Relaxed structures from a DFT study of a free-standing 0.77 nm thick (100) film of NiSi (Pnma); 12 atomic layers, both faces Si-terminated and cut 0.87 Å above the next Ni layer, with 5.4 F atoms/nm² adsorbed in an ordered layer on the top face

They can include metastable forms, forms that only their symmetry keeps from distorting, and reference structures, such as a clean host or a free molecule. Many lattices were held, and may come from another functional.

A film (1 F, 6 Ni and 6 Si atoms), relaxed in PBEsol:
13
Lattice="3.3378 0 0 0 5.5713 0 0 0 21.9" pbc="T T F"
Si 2.461 5.076 7.555
Ni 2.461 1.696 8.359
Ni 0.792 3.793 8.445
Si 0.791 0.501 9.223
Si 2.459 3.253 9.996
Ni 2.457 1.039 10.919
Ni 0.789 4.567 10.996
Si 0.788 2.352 11.821
Si 2.455 5.098 12.608
Ni 2.454 1.722 13.42
Ni 0.786 3.884 13.593
Si 0.785 0.469 14.349
F 2.45 3.233 14.76

A film (1 F, 6 Ni and 6 Si atoms), relaxed in PBEsol:
13
Lattice="3.3378 0 0 0 5.5713 0 0 0 21.9" pbc="T T F"
Si 2.435 5.148 7.552
Ni 2.435 1.771 8.339
Ni 0.767 3.859 8.414
Si 0.767 0.587 9.199
Si 2.435 3.331 9.974
Ni 2.435 1.085 10.883
Ni 0.767 4.628 10.923
Si 0.767 2.435 11.768
Si 2.435 5.139 12.669
Ni 2.435 1.872 13.309
Ni 0.767 3.902 13.499
Si 0.767 0.722 14.299
F 0.767 0.343 15.868

A film (1 F, 6 Ni and 6 Si atoms), relaxed in r2SCAN:
13
Lattice="3.3378 0 0 0 5.5713 0 0 0 21.9" pbc="T T F"
Si 2.435 5.157 7.531
Ni 2.435 1.757 8.35
Ni 0.767 3.872 8.402
Si 0.767 0.561 9.181
Si 2.435 3.32 9.975
Ni 2.435 1.089 10.889
Ni 0.767 4.617 10.917
Si 0.767 2.441 11.764
Si 2.435 5.164 12.694
Ni 2.435 1.869 13.321
Ni 0.767 3.911 13.492
Si 0.767 0.744 14.315
F 0.767 0.325 15.864
